Relaxed structures from a DFT study of C on Si's site next to Sb on Si's site in Si (Fd-3m)

They can include metastable forms, forms that only their symmetry keeps from distorting, and reference structures, such as a clean host or a free molecule. Many lattices were held, and may come from another functional. Learned potentials proposed many of the starting structures, and made any amorphous part.

A supercell with the defect (1 C, 1 Sb and 214 Si atoms, net moment 1 μB), relaxed in r2SCAN:
216
Lattice="16.3327 0 0 0 0 16.3327 0 -16.3327 0" pbc="T T T"
Si 0.684 -15.655 0.676
Si 6.119 -15.657 0.676
Si 11.566 -15.651 0.676
Si 3.401 -12.948 0.67
Si 8.847 -12.931 0.68
Si 14.291 -12.925 0.674
Si 0.684 -10.2 0.67
Si 6.124 -10.212 0.686
Si 11.571 -10.206 0.678
Si 3.406 -7.493 0.689
Si 8.851 -7.485 0.684
Si 14.297 -7.479 0.672
Si 0.686 -4.765 0.678
Si 6.131 -4.769 0.689
Si 11.587 -4.76 0.667
Si 3.405 -2.047 0.68
Si 8.839 -2.045 0.674
Si 14.295 -2.043 0.676
Si 4.763 -14.296 2.042
Si 10.207 -14.291 2.041
Si 15.655 -14.286 2.031
Si 2.045 -11.56 2.032
Si 7.486 -11.571 2.044
Si 12.931 -11.566 2.039
Si 10.21 -8.847 2.043
Si 15.657 -8.843 2.034
Si 2.044 -6.125 2.043
Si 12.935 -6.122 2.039
Si 4.765 -3.406 2.044
Si 10.2 -3.405 2.032
Si 15.655 -3.404 2.039
Si 2.045 -0.683 2.039
Si 7.484 -0.684 2.038
Si 12.927 -0.681 2.032
Si 4.764 -8.85 2.053
Si 7.488 -6.127 2.052
Si 3.402 -15.657 3.406
Si 8.841 -15.651 3.4
Si 14.286 -15.645 3.391
Si 0.678 -12.918 3.39
Si 6.119 -12.93 3.404
Si 11.566 -12.926 3.4
Si 3.397 -10.196 3.421
Si 8.844 -10.206 3.405
Si 14.29 -10.201 3.397
Si 0.682 -7.489 3.402
Si 6.119 -7.482 3.416
Si 11.568 -7.481 3.401
Si 3.401 -4.763 3.41
Si 8.835 -4.761 3.42
Si 14.293 -4.762 3.404
Si 0.682 -2.043 3.4
Si 6.128 -2.046 3.403
Si 11.554 -2.038 3.388
Si 12.912 -3.399 4.745
Si 15.648 -0.675 4.746
Si 2.04 -14.277 4.75
Si 7.482 -14.289 4.764
Si 12.927 -14.287 4.761
Si 4.76 -11.567 4.768
Si 10.205 -11.567 4.764
Si 15.653 -11.559 4.758
Si 2.043 -8.815 4.797
Si 7.483 -8.846 4.769
Si 12.928 -8.842 4.761
Si 4.756 -6.118 4.783
Si 10.206 -6.122 4.768
Si 15.655 -6.133 4.759
Si 2.038 -3.401 4.77
Si 7.457 -3.407 4.797
Si 4.773 -0.685 4.761
Si 10.199 -0.681 4.76
Si 6.127 -15.655 6.127
Si 0.66 -15.629 6.102
Si 11.555 -15.645 6.12
Si 3.401 -12.933 6.129
Si 8.839 -12.925 6.125
Si 14.285 -12.917 6.119
Si 0.681 -10.203 6.128
Si 6.115 -10.201 6.131
Si 11.563 -10.201 6.124
Si 8.838 -7.479 6.13
Si 14.291 -7.488 6.126
Si 0.684 -4.781 6.123
Si 11.57 -4.762 6.127
Si 3.421 -2.051 6.124
Si 8.843 -2.044 6.129
Si 14.258 -2.018 6.092
Si 3.39 -7.428 6.185
Si 6.069 -4.756 6.184
Si 15.554 -3.462 7.389
Si 2.104 -0.599 7.404
Si 4.772 -14.29 7.489
Si 10.198 -14.285 7.488
Si 15.647 -14.273 7.48
Si 2.043 -11.566 7.487
Si 7.48 -11.563 7.49
Si 12.924 -11.559 7.487
Si 4.757 -8.835 7.495
Si 10.201 -8.844 7.489
Si 15.654 -8.844 7.487
Si 7.474 -6.121 7.496
Si 12.925 -6.134 7.488
Si 10.206 -3.405 7.488
Si 7.485 -0.683 7.49
Si 12.912 -0.674 7.48
Si 2.045 -6.04 7.591
Si 4.686 -3.408 7.589
Si 14.259 -15.62 8.824
Si 0.682 -12.928 8.848
Si 11.552 -12.914 8.846
Si 14.294 -10.204 8.847
Si 0.684 -7.485 8.849
Si 11.567 -7.489 8.849
Si 11.566 -2.043 8.849
Si 3.422 -15.653 8.857
Si 8.842 -15.655 8.851
Si 6.127 -12.932 8.851
Si 3.403 -10.208 8.852
Si 8.835 -10.199 8.851
Si 6.11 -7.475 8.858
Si 8.845 -4.765 8.852
Si 14.288 -4.782 8.852
Si 6.124 -2.045 8.851
Sb 0.789 -2.173 8.978
Si 3.291 -4.647 9.121
Si 2.039 -14.298 10.205
Si 7.457 -14.323 10.215
Si 12.912 -14.272 10.205
Si 4.764 -11.573 10.21
Si 10.198 -11.558 10.21
Si 15.654 -11.567 10.208
Si 2.049 -8.844 10.213
Si 7.477 -8.839 10.213
Si 12.964 -8.815 10.208
Si 4.756 -6.119 10.239
Si 10.21 -6.126 10.21
Si 15.759 -6.04 10.208
Si 7.483 -3.41 10.216
Si 12.937 -3.4 10.204
Si 4.688 -0.783 10.216
Si 10.206 -0.682 10.211
Si 15.555 -0.585 10.269
C 2.312 -3.658 10.465
Si 0.955 -4.643 11.449
Si 3.293 -2.314 11.455
Si 6.072 -15.711 11.565
Si 11.571 -15.656 11.568
Si 0.685 -15.65 11.587
Si 3.402 -12.938 11.569
Si 8.837 -12.947 11.568
Si 14.294 -12.932 11.567
Si 0.685 -10.208 11.569
Si 6.13 -10.218 11.573
Si 11.587 -10.195 11.564
Si 3.422 -7.506 11.588
Si 8.855 -7.493 11.572
Si 14.351 -7.428 11.556
Si 6.142 -4.785 11.59
Si 11.575 -4.763 11.567
Si 8.846 -2.047 11.571
Si 14.287 -2.048 11.588
Si 15.759 -3.403 12.845
Si 2.047 -0.784 12.847
Si 4.759 -14.309 12.925
Si 10.209 -14.296 12.929
Si 15.654 -14.288 12.938
Si 2.044 -11.573 12.929
Si 7.49 -11.579 12.932
Si 12.936 -11.567 12.925
Si 4.777 -8.866 12.941
Si 10.22 -8.849 12.929
Si 15.662 -8.835 12.922
Si 2.073 -6.115 12.919
Si 7.504 -6.139 12.943
Si 12.951 -6.117 12.921
Si 4.759 -3.433 12.925
Si 10.211 -3.405 12.93
Si 7.478 -0.69 12.929
Si 12.926 -0.684 12.94
Si 3.396 -15.712 14.235
Si 14.352 -4.753 14.232
Si 8.842 -15.657 14.286
Si 14.292 -15.655 14.294
Si 0.684 -12.932 14.294
Si 6.123 -12.943 14.29
Si 11.57 -12.929 14.286
Si 3.407 -10.218 14.296
Si 8.852 -10.212 14.29
Si 14.297 -10.201 14.282
Si 0.692 -7.472 14.275
Si 6.133 -7.497 14.299
Si 11.583 -7.482 14.285
Si 3.423 -4.785 14.31
Si 8.856 -4.769 14.297
Si 6.115 -2.053 14.282
Si 0.686 -2.044 14.289
Si 11.568 -2.045 14.295
Si 2.049 -14.324 15.622
Si 12.93 -14.289 15.649
Si 15.657 -11.564 15.647
Si 2.05 -8.839 15.642
Si 12.937 -8.846 15.649
Si 15.663 -6.119 15.638
Si 2.051 -3.409 15.648
Si 7.481 -3.409 15.647
Si 12.965 -3.406 15.62
Si 4.762 -0.69 15.642
Si 15.657 -0.683 15.65
Si 7.487 -14.296 15.653
Si 4.766 -11.579 15.655
Si 10.211 -11.571 15.651
Si 7.493 -8.854 15.658
Si 4.778 -6.139 15.669
Si 10.22 -6.127 15.653
Si 10.204 -0.684 15.651

A supercell with the defect (1 C, 1 Sb and 62 Si atoms, net moment 1 μB), relaxed in r2SCAN:
64
Lattice="10.8884 0 0 0 0 10.8885 0 -10.8885 0" pbc="T T T"
Si 0.937 -4.629 0.546
Si 3.294 -2.303 0.56
Si 0.683 -10.204 0.698
Si 6.102 -10.25 0.679
Si 3.419 -7.509 0.699
Si 8.893 -7.453 0.668
Si 6.14 -4.784 0.701
Si 8.839 -2.056 0.706
Si 4.777 -8.87 2.048
Si 10.216 -8.838 2.043
Si 2.071 -6.105 2.022
Si 7.517 -6.131 2.048
Si 4.746 -3.431 2.025
Si 10.308 -3.401 1.967
Si 2.052 -0.771 1.964
Si 7.476 -0.693 2.054
Si 3.398 -10.252 3.368
Si 8.844 -10.206 3.397
Si 0.688 -7.469 3.383
Si 6.134 -7.492 3.408
Si 3.421 -4.784 3.426
Si 8.894 -4.752 3.37
Si 6.094 -2.053 3.388
Si 0.691 -2.044 3.401
Si 2.055 -8.833 4.748
Si 7.471 -3.404 4.741
Si 10.213 -0.678 4.748
Si 7.49 -8.85 4.767
Si 4.777 -6.134 4.787
Si 10.218 -6.128 4.754
Si 2.049 -3.408 4.767
Si 4.763 -0.689 4.756
Si 0.669 -10.193 6.111
Si 6.109 -10.201 6.121
Si 8.842 -7.478 6.122
Si 0.683 -4.781 6.121
Si 3.424 -2.06 6.128
Si 8.814 -2.019 6.089
Si 3.393 -7.45 6.17
Si 6.101 -4.762 6.167
Si 10.1 -3.473 7.387
Si 2.111 -0.617 7.422
Si 4.76 -8.838 7.494
Si 10.21 -8.83 7.482
Si 7.476 -6.135 7.499
Si 7.472 -0.673 7.48
Si 2.049 -6.045 7.579
Si 4.708 -3.417 7.572
Si 8.815 -10.171 8.827
Si 0.689 -7.485 8.848
Si 3.425 -10.213 8.866
Si 6.093 -7.469 8.859
Si 8.84 -4.788 8.861
Si 6.128 -2.046 8.851
Sb 0.767 -2.195 8.998
Si 3.294 -4.641 9.11
Si 2.048 -8.852 10.212
Si 7.47 -8.823 10.209
Si 4.745 -6.107 10.238
Si 10.308 -6.051 10.206
Si 7.49 -3.41 10.214
Si 4.71 -0.768 10.224
Si 10.102 -0.584 10.279
C 2.285 -3.606 10.413

A supercell with the defect (1 C, 1 Sb and 62 Si atoms, net moment 1 μB), relaxed in HSE06:
64
Lattice="10.8884 0 0 0 0 10.8885 0 -10.8885 0" pbc="T T T"
Si 0.94 -4.625 0.541
Si 3.291 -2.304 0.556
Si 6.102 -10.25 0.679
Si 0.683 -10.204 0.699
Si 3.419 -7.508 0.699
Si 8.893 -7.452 0.668
Si 6.14 -4.783 0.701
Si 8.839 -2.055 0.706
Si 4.778 -8.87 2.049
Si 10.216 -8.838 2.043
Si 2.072 -6.102 2.018
Si 7.517 -6.13 2.047
Si 4.743 -3.431 2.023
Si 10.309 -3.4 1.965
Si 2.052 -0.772 1.963
Si 7.477 -0.693 2.054
Si 3.397 -10.253 3.368
Si 8.844 -10.206 3.397
Si 0.689 -7.469 3.383
Si 6.134 -7.492 3.408
Si 3.42 -4.784 3.425
Si 8.895 -4.752 3.369
Si 6.094 -2.054 3.387
Si 0.69 -2.044 3.401
Si 2.055 -8.834 4.75
Si 7.472 -3.404 4.74
Si 10.213 -0.678 4.748
Si 7.49 -8.85 4.767
Si 4.777 -6.134 4.787
Si 10.219 -6.127 4.754
Si 2.049 -3.408 4.767
Si 4.763 -0.688 4.757
Si 0.67 -10.197 6.115
Si 6.109 -10.202 6.122
Si 8.842 -7.478 6.122
Si 0.683 -4.781 6.122
Si 3.423 -2.061 6.129
Si 8.815 -2.02 6.089
Si 3.392 -7.45 6.17
Si 6.101 -4.762 6.166
Si 10.103 -3.472 7.39
Si 2.109 -0.626 7.431
Si 4.76 -8.838 7.495
Si 10.21 -8.83 7.482
Si 7.476 -6.135 7.499
Si 7.473 -0.673 7.48
Si 2.05 -6.044 7.579
Si 4.709 -3.417 7.572
Si 8.817 -10.172 8.827
Si 0.689 -7.485 8.848
Si 3.423 -10.214 8.868
Si 6.092 -7.469 8.859
Si 8.839 -4.789 8.861
Si 6.128 -2.046 8.85
Sb 0.771 -2.208 9.011
Si 3.291 -4.637 9.11
Si 2.048 -8.85 10.212
Si 7.471 -8.823 10.209
Si 4.743 -6.104 10.237
Si 10.309 -6.049 10.205
Si 7.49 -3.409 10.214
Si 4.711 -0.768 10.223
Si 10.106 -0.587 10.278
C 2.274 -3.594 10.4

A supercell with the defect (1 C, 1 Sb and 62 Si atoms, net moment 1 μB), relaxed in PBEsol:
64
Lattice="10.8884 0 0 0 0 10.8885 0 -10.8885 0" pbc="T T T"
Si 0.927 -4.617 0.534
Si 3.279 -2.295 0.543
Si 6.104 -10.25 0.681
Si 0.686 -10.197 0.707
Si 3.419 -7.509 0.7
Si 8.892 -7.454 0.669
Si 6.134 -4.784 0.7
Si 8.835 -2.064 0.716
Si 4.779 -8.869 2.048
Si 10.212 -8.837 2.046
Si 2.072 -6.095 2.011
Si 7.515 -6.13 2.047
Si 4.73 -3.431 2.011
Si 10.307 -3.405 1.969
Si 2.057 -0.768 1.962
Si 7.477 -0.693 2.058
Si 3.401 -10.252 3.368
Si 8.847 -10.21 3.402
Si 0.686 -7.467 3.383
Si 6.136 -7.495 3.409
Si 3.421 -4.785 3.425
Si 8.893 -4.753 3.373
Si 6.086 -2.057 3.384
Si 0.693 -2.045 3.4
Si 2.059 -8.834 4.75
Si 7.473 -3.403 4.744
Si 7.494 -8.852 4.769
Si 4.779 -6.135 4.785
Si 10.215 -6.13 4.755
Si 2.052 -3.408 4.765
Si 4.766 -0.685 4.755
Si 10.218 -0.681 4.75
Si 0.673 -10.202 6.12
Si 6.113 -10.203 6.123
Si 8.844 -7.482 6.126
Si 0.687 -4.787 6.114
Si 3.434 -2.067 6.122
Si 8.825 -2.021 6.096
Si 3.395 -7.449 6.169
Si 6.103 -4.765 6.167
Si 10.103 -3.497 7.391
Si 2.132 -0.625 7.429
Si 4.762 -8.837 7.49
Si 10.215 -8.832 7.483
Si 7.476 -6.139 7.501
Si 7.479 -0.674 7.482
Si 2.054 -6.042 7.576
Si 4.711 -3.422 7.569
Si 8.826 -10.177 8.829
Si 0.692 -7.485 8.849
Si 3.434 -10.209 8.873
Si 6.085 -7.466 8.862
Si 8.836 -4.798 8.871
Si 6.129 -2.047 8.85
Sb 0.784 -2.215 9.02
Si 3.279 -4.624 9.101
Si 2.05 -8.851 10.212
Si 7.472 -8.825 10.209
Si 4.729 -6.095 10.236
Si 10.308 -6.053 10.21
Si 7.488 -3.41 10.216
Si 4.713 -0.766 10.228
Si 10.103 -0.586 10.304
C 2.221 -3.547 10.354

A supercell with the defect (1 C, 1 Sb and 62 Si atoms, net moment 1 μB), relaxed in RPBE:
64
Lattice="10.8884 0 0 0 0 10.8885 0 -10.8885 0" pbc="T T T"
Si 0.926 -4.624 0.541
Si 3.288 -2.292 0.552
Si 0.686 -10.199 0.705
Si 6.104 -10.249 0.68
Si 3.419 -7.508 0.699
Si 8.892 -7.454 0.668
Si 6.136 -4.783 0.7
Si 8.835 -2.061 0.714
Si 4.778 -8.869 2.048
Si 10.214 -8.837 2.045
Si 2.07 -6.099 2.015
Si 7.515 -6.13 2.047
Si 4.737 -3.429 2.018
Si 10.306 -3.404 1.969
Si 2.057 -0.767 1.964
Si 7.476 -0.693 2.058
Si 3.4 -10.251 3.369
Si 8.846 -10.207 3.399
Si 0.688 -7.468 3.383
Si 6.135 -7.493 3.408
Si 3.42 -4.784 3.424
Si 8.893 -4.753 3.372
Si 6.09 -2.055 3.387
Si 0.692 -2.044 3.399
Si 2.057 -8.834 4.75
Si 7.473 -3.404 4.743
Si 10.216 -0.68 4.748
Si 7.492 -8.851 4.768
Si 4.777 -6.135 4.785
Si 10.216 -6.13 4.754
Si 2.05 -3.408 4.765
Si 4.765 -0.687 4.757
Si 0.672 -10.199 6.116
Si 6.112 -10.203 6.123
Si 8.844 -7.481 6.125
Si 0.687 -4.786 6.116
Si 3.429 -2.065 6.125
Si 8.821 -2.021 6.092
Si 3.394 -7.45 6.169
Si 6.103 -4.764 6.165
Si 10.099 -3.492 7.385
Si 2.124 -0.622 7.427
Si 4.761 -8.838 7.492
Si 10.213 -8.832 7.483
Si 7.475 -6.138 7.5
Si 7.477 -0.674 7.482
Si 2.054 -6.044 7.576
Si 4.712 -3.421 7.568
Si 8.823 -10.174 8.829
Si 0.691 -7.485 8.848
Si 3.43 -10.211 8.871
Si 6.088 -7.468 8.861
Si 8.836 -4.795 8.867
Si 6.128 -2.046 8.85
Sb 0.775 -2.212 9.016
Si 3.288 -4.632 9.099
Si 2.049 -8.851 10.212
Si 7.472 -8.825 10.209
Si 4.736 -6.1 10.235
Si 10.306 -6.053 10.209
Si 7.488 -3.41 10.215
Si 4.713 -0.765 10.227
Si 10.1 -0.582 10.3
C 2.242 -3.565 10.373
